Computed properties of Y3Lu5O4 (C2)

Y3Lu5O4 was derived from Sc2O (I41/amd; itself a constructed crystal) by replacing 37.5% of the Sc by Y in an ordered pattern, then replacing Sc by Lu.

r2SCAN: meta-GGA DFT (our DFT code), gave the structure
HSE06: hybrid DFT (our DFT code), relaxed for itself
PBEsol: plane-wave DFT (our DFT code), relaxed for itself
SevenNet-0: machine-learned potential, relaxed for itself

Computing times, on virtual CPUs of a shared AMD EPYC server
Method | k-points | One run
r2SCAN (our DFT code) | 6×6×5 | 3.7 min on 1 CPU
PBEsol (our DFT code) | 6×6×5 | 2.4 min on 1 CPU
r2SCAN+D3(BJ)-ATM (our DFT code) | 6×6×5 | 2.2 min on 1 CPU
TM (VASP) | 6×6×5 | not given
HSE06 (our DFT code) | 6×6×5 | 3.6 min on 8 CPUs
HSEsol (our DFT code) | 6×6×5 | 3 min on 8 CPUs
SevenNet-0 | n/a | under 1 s on 1 CPU
One run is the wall time to compute the 12-atom cell from scratch, at fixed geometry with those k-points, plus any analysis of its bands, orbitals and charges, which differs between methods.

HSE06 tends to make a metal's bands too wide and its moments too large, so a GGA is often nearer to measurement. The density of states is a broadened average over interpolated bands, and can be 20% or more from the value at the Fermi level itself.

The crystal is monoclinic, C2 (No. 5), with a = 6.611 Å, b = 10.407 Å, c = 6.606 Å, β = 91.3°. Its sites are O 4c (0.243, 0.2524, 0.246), 2a (0, 0.4951, 0), 2b (0, 0.0026, 1/2); Lu 2b (0, 0.2335, 1/2), 2a (0, 0.7327, 0), 4c (0.248, 0.4853, 0.251), 2a (0, 0.2627, 0); Y 4c (0.247, 0.0162, 0.248), 2b (0, 0.7656, 1/2).

Property | r2SCAN | HSE06 | PBEsol | SevenNet-0
Formation energy (eV/atom) | −2.014 | −1.890 | −1.922 | −1.967
Volume per atom (Å³) | 18.93 | 19.15 | 18.36 | 19.12
Bulk modulus (GPa) | n/a | n/a | 98 | 115
Density of states within 0.4 eV of E_F (states/eV per atom) | 0.53 | 0.38 | 0.64 | n/a
Shear modulus (GPa) | n/a | n/a | 56 | 37
Debye temperature from elasticity (K) | n/a | n/a | 311 | 256
Highest phonon at Γ (cm⁻¹) | 398 | n/a | 390 | 362

It has no band gap in r2SCAN, and the states at the Fermi level are mainly Lu d and Y d. It has none in HSE06 or HSEsol either.

At 0 K, r2SCAN finds no imaginary vibration at the zone centre.